Relaxed surfaces of Ge9Mg8Zn8Sn7AsN31 (P1)

Miller indices refer to the conventional cell with roughly a = 11.3 Å, b = 10.6 Å, c = 10.2 Å, alpha = 58.7°, beta = 56.4°, gamma = 90.0°. A slab's termination, or an adsorbate's site, needn't be the most stable one. Unless it was free, the lattice is the bulk crystal's, which may come from another functional.

A (100) slab (2 As, 18 Ge, 16 Mg, 62 N, 14 Sn and 16 Zn atoms), relaxed in r2SCAN with the first 64 atoms held:
128
Lattice="10.2726 0 0 4.6895 9.1589 0 0 0 30.9548" pbc="T T F"
Mg 0.471 0.224 11.516
Mg 7.949 4.788 11.615
N 6.345 7.646 11.623
N 9.113 3.049 11.702
Sn 7.756 1.491 11.894
Sn 4.963 6.109 11.885
N 5.983 4.299 12.001
N 13.453 8.834 12.007
Sn 3.122 1.828 12.614
N 8.79 9.149 12.638
N 11.601 4.55 12.674
Sn 10.613 6.378 12.674
N 1.112 1.549 12.949
Ge 10.426 3.15 13.045
N 8.618 6.128 13.041
Ge 7.64 7.708 12.978
Ge 5.804 3.451 13.641
N 3.907 6.384 13.636
N 6.746 1.834 13.653
Ge 13.211 7.983 13.661
N 4.007 3.099 13.977
N 11.428 7.641 14.05
Zn 5.615 0.187 14.068
Zn 2.775 4.753 14.142
Zn 0.797 0.289 14.498
N 6.759 7.858 14.62
N 9.616 3.477 14.734
Zn 8.394 5.123 14.775
N 6.442 4.544 15.024
N 13.848 9.102 15.001
Mg 8.252 1.851 15.129
Mg 5.383 6.349 15.108
Mg 3.995 2.219 15.826
Mg 11.074 6.811 15.932
N 4.865 0.352 15.975
N 12.157 5.01 16.006
As 1.651 1.677 16.164
Ge 10.796 3.691 16.198
Sn 8.058 8.081 16.229
N 9.089 6.277 16.354
Sn 6.327 3.781 16.947
Sn 13.782 8.331 16.939
N 7.267 1.918 16.991
N 4.44 6.469 16.988
Ge 3.253 5.049 17.327
Ge 6.126 0.472 17.351
N 4.332 3.511 17.389
N 11.806 8.062 17.407
N 9.887 3.804 17.833
Ge 8.924 5.409 17.994
N 7.077 8.258 18.046
Ge 1.41 0.687 18.203
N 9.86 0.361 18.445
Zn 8.784 2.129 18.394
N 7.138 4.998 18.364
Zn 5.93 6.655 18.469
N 5.233 0.682 18.984
N 12.708 5.243 18.998
Zn 4.062 2.38 19.069
Zn 11.579 6.97 19.098
Mg 11.329 3.703 19.392
N 9.615 6.459 19.374
N 2.107 1.863 19.462
Mg 8.581 8.281 19.472
As 9.81 6.751 6.998
Sn 11.892 4.136 7.33
N 3.139 5.657 7.348
Mg 12.342 7.316 7.26
Mg 4.67 2.86 7.429
N 5.777 1.154 7.47
N 2.776 2.432 7.727
Ge 9.342 8.941 7.802
N 8.373 2.631 8.445
Sn 7.505 4.438 8.431
Sn 4.65 8.976 8.434
N 5.591 7.227 8.452
Ge 4.403 5.789 8.629
N 12.89 8.795 8.596
Ge 7.188 1.238 8.668
N 5.5 4.246 8.665
Ge 2.605 1.589 9.305
N 11.029 4.456 9.324
N 8.244 9.09 9.251
Ge 10.073 6.016 9.407
N 0.797 1.17 9.68
Zn 7.141 7.443 9.735
Zn 9.917 2.87 9.791
N 8.256 5.735 9.797
N 3.615 5.982 10.342
N 6.394 1.391 10.363
Zn 12.72 7.657 10.45
Zn 5.261 3.126 10.462
N 3.3 2.622 10.706
N 10.754 7.192 10.703
Mg 12.518 4.447 10.755
Mg 9.721 9.026 10.799
Mg 6.795 4.078 20.212
N 7.987 2.332 20.262
N 5.164 6.889 20.314
Mg 14.246 8.628 20.278
Sn 6.606 0.807 20.541
N 4.81 3.527 20.621
Sn 3.803 5.35 20.554
N 12.27 8.123 20.646
N 10.397 3.83 21.278
Sn 9.443 5.672 21.323
N 7.604 8.411 21.334
Sn 1.963 1.093 21.409
N 10.231 0.821 21.734
Ge 9.232 2.413 21.716
N 7.446 5.405 21.694
Ge 6.438 6.986 21.743
N 5.535 1.113 22.326
N 13.008 5.688 22.333
Ge 4.571 2.742 22.353
Zn 12.004 4.002 22.422
Ge 12.037 7.314 22.361
Zn 9.232 8.575 22.444
N 10.26 6.964 22.64
N 2.794 2.416 22.68
Zn 7.102 4.093 23.158
Zn 14.568 8.658 23.192
N 8.332 2.651 23.263
N 5.539 7.224 23.291
N 5.258 3.91 23.576
N 12.719 8.473 23.596
Mg 7.144 1.101 23.662
Mg 4.339 5.677 23.673

A (101) slab (2 As, 18 Ge, 16 Mg, 62 N, 14 Sn and 16 Zn atoms), relaxed in r2SCAN with the first 64 atoms held:
128
Lattice="10.2753 0 0 4.7004 9.1639 0 0 0 30.8577" pbc="T T F"
Mg 3.62 2.26 11.457
Mg 11.029 6.78 11.451
N 2.595 4.083 11.558
N 10.013 8.62 11.574
Zn 10.878 3.579 11.808
N 2.29 0.736 11.883
Zn 8.023 8.105 11.876
N 9.704 5.258 11.959
Zn 13.442 8.382 12.236
N 7.76 0.985 12.511
Zn 6.238 3.789 12.509
N 5.116 5.496 12.686
Ge 5.978 0.588 12.914
N 5.063 2.206 12.937
Ge 3.257 5.185 12.931
N 12.483 6.731 12.901
Ge 1.503 1.041 13.549
N 10.675 2.552 13.531
Ge 8.854 5.418 13.616
N 7.748 6.935 13.577
N 7.731 3.967 13.939
As 4.759 8.483 13.935
Sn 8.698 2.124 13.977
Ge 5.974 6.524 14.024
N 3.012 4.353 14.582
N 10.483 8.894 14.57
Sn 4.075 2.571 14.688
Sn 11.527 7.096 14.685
N 2.733 1.039 14.941
Mg 11.304 3.829 15.039
N 10.142 5.572 14.958
Mg 8.467 8.352 14.989
Mg 6.806 4.08 15.819
N 5.778 5.914 15.819
N 8.437 1.448 15.932
Zn 3.766 5.49 16.14
Mg 14.044 8.767 16.135
Zn 6.477 0.877 16.176
N 5.391 2.606 16.244
N 12.808 7.143 16.302
Zn 1.838 1.168 16.792
Zn 9.339 5.771 16.832
N 10.955 2.875 16.893
N 8.175 7.476 16.88
Ge 6.377 7.074 17.203
Ge 9.154 2.532 17.277
N 8.233 4.144 17.314
N 5.439 8.697 17.332
Ge 4.501 2.808 17.86
N 3.509 4.392 17.851
Ge 11.961 7.371 17.944
N 11.003 8.978 17.91
N 3.33 1.393 18.238
Sn 11.796 4.102 18.32
N 10.825 5.941 18.269
Sn 9.001 8.718 18.303
N 8.948 1.657 18.924
N 6.161 6.246 18.88
Sn 7.174 4.434 19.044
Sn 14.67 9.007 19.082
N 5.802 2.87 19.186
Mg 4.166 5.727 19.312
N 13.287 7.474 19.264
Mg 6.972 1.122 19.423
Mg 0.318 0.259 7.254
Mg 7.809 4.844 7.267
N 9.689 2.034 7.357
N 6.906 6.616 7.364
N 6.607 3.303 7.644
N 14.092 7.859 7.59
Zn 7.834 1.857 7.755
Zn 5.06 6.422 7.781
N 1.882 3.529 8.32
N 9.357 8.113 8.318
Zn 2.929 1.926 8.502
Zn 10.398 6.51 8.486
N 1.915 0.242 8.601
Ge 10.374 3.192 8.586
N 9.408 4.821 8.613
Ge 7.577 7.777 8.598
Ge 13.176 8.097 9.122
N 7.481 0.521 9.208
Ge 5.713 3.531 9.195
N 4.715 5.121 9.257
Sn 5.487 0.249 9.615
N 4.558 2.101 9.604
Sn 2.716 4.847 9.599
N 12.024 6.683 9.594
N 10.127 2.393 10.314
N 7.33 6.977 10.324
Sn 0.853 0.566 10.381
Sn 8.337 5.151 10.394
N 14.46 8.169 10.543
N 6.972 3.622 10.632
Mg 8.133 1.88 10.674
Mg 5.372 6.422 10.783
Mg 2.358 1.474 20.054
Mg 9.862 6.052 20.11
N 11.594 3.305 20.219
N 8.873 7.904 20.211
Zn 9.634 2.806 20.476
Zn 6.838 7.373 20.492
N 5.744 9.134 20.613
N 8.487 4.506 20.651
Zn 4.907 3.122 21.041
N 3.827 4.818 21.183
Zn 12.589 7.609 21.169
N 6.704 0.183 21.289
N 3.871 1.425 21.525
Ge 12.343 4.423 21.538
N 11.383 6.041 21.581
Ge 9.553 9.001 21.564
N 9.318 1.629 22.241
N 6.631 6.33 22.223
Ge 0.133 0.043 22.271
Ge 7.69 4.831 22.341
Ge 7.512 1.389 22.391
N 14.018 7.802 22.497
Sn 4.583 5.935 22.933
Sn 2.661 1.739 23.125
N 11.999 3.491 23.119
Sn 10.27 6.386 23.241
N 9.288 8.14 23.177
As 6.208 3.121 23.277
Mg 10.042 3.131 23.469
Mg 7.321 7.743 23.488
N 1.441 0.212 23.613
N 9.021 4.856 23.672

A (201) slab (2 As, 18 Ge, 16 Mg, 62 N, 14 Sn and 16 Zn atoms), relaxed in r2SCAN with the first 64 atoms held:
128
Lattice="10.7264 0 0 -0.0392 13.3632 0 0 0 23.9368" pbc="T T F"
N 10.156 6.645 9.847
N 10.209 0.01 9.939
N 4.814 6.687 9.912
Mg 2.728 0.02 9.972
Mg 2.721 6.659 9.999
N 4.808 13.292 9.986
Ge 2.723 3.321 10.07
Ge 8.126 3.359 10.134
Mg 8.055 6.729 10.086
Ge 2.735 10.046 10.087
N 4.594 10.015 10.143
Ge 8.077 10.007 10.142
N 9.943 10.059 10.059
Mg 8.077 13.36 10.057
N 9.981 3.345 10.196
N 4.597 3.373 10.196
Zn 0.129 8.35 10.639
Zn 5.422 1.659 10.944
N 2.128 4.875 10.949
N 2.149 8.467 10.899
Zn 0.069 1.669 10.989
N 2.132 1.782 10.955
N 7.482 1.803 10.954
N 7.485 4.907 10.981
Sn 0.053 5.04 11.025
Zn 5.335 8.347 11
N 2.104 11.585 10.951
N 7.494 11.566 10.983
Sn 0.025 11.693 11.011
Sn 5.405 5.063 11.055
N 7.377 8.515 11.089
Sn 5.419 11.649 11.052
As 10.114 8.375 12.848
N 4.839 1.537 12.947
Sn 2.763 1.675 12.915
Sn 8.094 1.695 12.921
Sn 2.634 8.357 12.919
Ge 7.809 8.418 12.929
Zn 2.723 11.72 12.945
N 10.17 1.566 12.963
Zn 2.745 4.956 12.964
N 10.165 5.033 12.998
Zn 8.095 5.067 12.96
N 4.788 5.153 12.994
N 4.712 8.232 12.976
Zn 8.074 11.635 12.97
N 4.765 11.787 12.977
N 10.126 11.888 12.968
N 7.239 6.811 13.709
Ge 0.074 0.05 13.826
N 1.945 0.014 13.811
N 1.973 6.611 13.819
Ge 5.367 6.717 13.84
Ge 5.4 13.333 13.784
N 7.269 13.346 13.761
Mg 0.049 3.288 13.922
Mg 5.401 3.36 13.854
Ge 0.108 6.504 13.933
Mg 5.288 10.007 13.934
N 2.14 3.299 14.046
N 7.5 3.372 14.005
N 7.39 9.949 13.982
N 2.192 10.061 14.036
Mg 0.145 10.332 14.071
As 4.795 1.55 6.512
N 10.103 5.064 7.247
N 4.732 5.127 7.295
N 10.137 11.832 7.277
Sn 8.078 1.648 7.433
N 10.051 1.588 7.442
N 4.759 8.238 7.382
N 10.152 8.242 7.359
Sn 2.789 8.332 7.415
Sn 8.174 8.316 7.415
N 4.682 11.645 7.359
Ge 2.713 1.683 7.492
Zn 2.873 4.976 7.516
Zn 2.814 11.779 7.533
Zn 8.244 5.036 7.574
Zn 8.279 11.697 7.589
N 1.903 0.135 8.013
N 1.869 6.633 8.024
Ge 10.703 6.56 8
Mg 10.709 3.378 8.148
Ge 5.332 6.606 8.072
N 7.232 6.67 8.093
Mg 0.001 10.104 8.068
Ge 5.316 13.12 8.115
N 7.209 13.285 8.106
Ge 10.667 13.335 8.082
Mg 5.386 3.499 8.204
Mg 5.377 9.998 8.177
N 2.089 3.238 8.273
N 2.063 10.043 8.295
N 7.455 10.003 8.336
N 7.45 3.37 8.36
N 10.154 0.002 15.621
N 4.772 6.691 15.648
N 4.741 13.353 15.588
N 10.156 6.605 15.701
Mg 2.698 0.043 15.808
Mg 8.081 0.052 15.771
N 4.567 3.31 15.843
Mg 2.695 6.718 15.838
Mg 8.07 6.747 15.751
Ge 8.003 9.904 15.832
Ge 2.676 3.228 15.889
Ge 8.037 3.251 15.853
N 9.931 3.293 15.887
Ge 2.642 9.928 15.906
N 4.535 9.988 15.942
N 9.895 10.03 15.894
Zn 5.579 1.678 16.332
Zn 0.164 8.37 16.35
Zn 0.222 1.668 16.404
Zn 5.578 8.367 16.417
N 7.469 4.919 16.498
Sn 5.496 4.972 16.496
N 2.007 11.584 16.491
N 7.451 11.576 16.483
Sn 5.479 11.674 16.499
N 7.437 1.752 16.61
Sn 0.126 4.923 16.648
N 2.109 4.88 16.56
N 2.028 8.426 16.63
N 7.444 8.423 16.647
N 2.087 1.74 16.676
Sn 0.027 11.705 16.693

A (001) slab (2 As, 18 Ge, 16 Mg, 62 N, 14 Sn and 16 Zn atoms), relaxed in r2SCAN with the first 63 atoms held:
128
Lattice="10.7264 0 0 0.0065 11.3763 0 0 0 26.2466" pbc="T T F"
N 10.168 3.835 10.52
N 10.166 9.497 10.467
Sn 0.058 1.896 10.612
Sn 5.433 1.866 10.635
Zn 2.748 3.8 10.607
N 4.818 3.838 10.641
Zn 2.763 9.474 10.635
N 4.804 9.506 10.569
Zn 8.124 3.805 10.717
Sn 0.064 7.54 10.664
Sn 5.458 7.581 10.708
Zn 8.113 9.499 10.72
N 2.138 1.822 10.768
N 7.507 1.79 10.8
N 2.143 7.48 10.772
N 7.533 7.512 10.791
Mg 0.184 10.602 12.022
Ge 2.779 0.977 12.317
N 4.635 1.038 12.331
N 9.976 1.038 12.303
Mg 0.054 4.696 12.313
N 2.154 4.847 12.3
Ge 2.775 6.617 12.312
N 9.982 6.589 12.299
N 4.633 6.673 12.343
Mg 5.328 10.464 12.348
N 2.231 10.567 12.294
Ge 8.103 0.913 12.355
Mg 5.428 4.765 12.385
N 7.519 4.888 12.374
Ge 8.117 6.672 12.35
N 7.429 10.513 12.405
N 7.416 7.62 13.842
N 2.135 1.797 13.872
N 7.511 1.799 13.893
N 2.188 7.431 13.89
Ge 7.848 9.461 13.937
Zn 0.075 1.787 14.016
Zn 5.449 1.833 14.007
Sn 2.747 3.764 13.979
Sn 8.143 3.759 13.999
Zn 0.168 7.17 14.007
Zn 5.374 7.531 14.01
As 10.154 9.38 13.981
Sn 2.674 9.451 13.999
N 4.823 3.807 14.108
N 10.219 3.79 14.137
N 4.751 9.508 14.124
N 7.278 10.242 15.544
Ge 5.453 4.671 15.623
Mg 8.094 6.619 15.629
Ge 5.406 10.373 15.638
N 4.863 0.784 15.666
Mg 8.108 0.817 15.656
N 10.226 0.831 15.747
Mg 2.769 0.902 15.679
Ge 0.093 4.629 15.703
N 1.962 4.606 15.691
N 7.325 4.656 15.659
N 4.853 6.445 15.671
N 10.196 6.38 15.713
Mg 2.76 6.533 15.699
N 2.012 10.352 15.743
As 4.768 4 6.816
N 2.084 7.446 7.209
N 7.448 7.428 7.238
N 7.462 1.724 7.261
N 2.004 1.904 7.332
N 10.156 9.454 7.428
Zn 5.559 1.788 7.468
Sn 8.116 3.558 7.514
N 10.102 3.783 7.487
Zn 0.219 7.629 7.53
Sn 2.828 9.24 7.467
Sn 8.158 9.243 7.483
N 4.824 9.439 7.516
Zn 0.122 1.956 7.568
Ge 2.61 3.521 7.566
Zn 5.585 7.594 7.585
Mg 2.714 0.87 8.942
N 1.914 4.603 8.899
Mg 2.735 6.508 8.924
Ge 0.056 10.356 8.91
N 4.799 0.74 8.991
N 10.155 0.736 8.992
Mg 8.085 0.827 8.991
Ge 0.032 4.69 8.95
Mg 8.106 6.542 8.977
N 10.193 6.456 8.982
N 1.927 10.349 8.955
N 7.29 10.322 9.015
Ge 5.426 10.352 9.007
Ge 5.427 4.726 9.064
N 7.296 4.658 9.057
N 4.817 6.484 9.074
Ge 0.151 10.463 15.862
N 4.837 3.82 17.197
N 4.832 9.511 17.214
Sn 5.456 1.871 17.342
N 10.186 3.827 17.272
Sn 0.069 7.566 17.342
Sn 5.447 7.559 17.328
N 7.531 1.839 17.432
Sn 0.082 1.895 17.428
Zn 2.786 3.79 17.427
Zn 8.124 3.8 17.398
N 7.522 7.542 17.435
Zn 8.134 9.48 17.354
N 10.209 9.538 17.356
N 2.159 1.853 17.487
N 2.147 7.54 17.457
Zn 2.787 9.479 17.454
Ge 2.888 0.686 18.711
Ge 8.238 0.675 18.681
Ge 2.874 6.374 18.692
Ge 8.237 6.37 18.669
Mg 5.501 4.825 18.903
Mg 5.506 10.5 18.912
N 4.635 0.951 18.969
N 9.968 0.952 19.036
Mg 0.142 4.845 18.951
N 2.135 4.826 19.038
N 7.486 4.828 19.016
N 4.619 6.646 18.959
N 9.973 6.653 18.974
N 7.489 10.502 18.971
Mg 0.154 10.513 19.055
N 2.149 10.52 19.075
